Relaxed crystal structures

ThNi4P2 (P42/mnm), relaxed in r2SCAN:
{"group": "P4_2/mnm", "cell": {"a": 7.22, "c": 3.646}, "sites": [["Th", "2a", 0, 0, 0], ["Ni", "8i", 0.1592, 0.5881, 0], ["P", "4f", 0.2799, 0.2799, 0]]}

GdNi4P2 (P42/mnm), relaxed in r2SCAN:
{"group": "P4_2/mnm", "cell": {"a": 7.098, "c": 3.575}, "sites": [["Gd", "2a", 0, 0, 0], ["Ni", "8i", 0.162, 0.5848, 0], ["P", "4f", 0.2791, 0.2791, 0]]}

LuNi4P2 (P42/mnm), relaxed in PBE:
{"group": "P4_2/mnm", "cell": {"a": 7.048, "c": 3.583}, "sites": [["Lu", "2a", 0, 0, 0], ["Ni", "8i", 0.1657, 0.5834, 0], ["P", "4f", 0.2796, 0.2796, 0]]}
